Relaxed structures: bilayer La2PI2

The layers stand free in vacuum.

One layer alone (2 I, 2 La and 1 P atoms), relaxed in r2SCAN+rVV10:
5
Lattice="4.3217 0 0 -2.1609 3.7427 0 0 0 34.56" pbc="T T F"
I 2.161 1.248 18.993
La 0 2.495 21.128
P 0 0 22.742
La 2.161 1.248 24.357
I 0 2.495 26.491
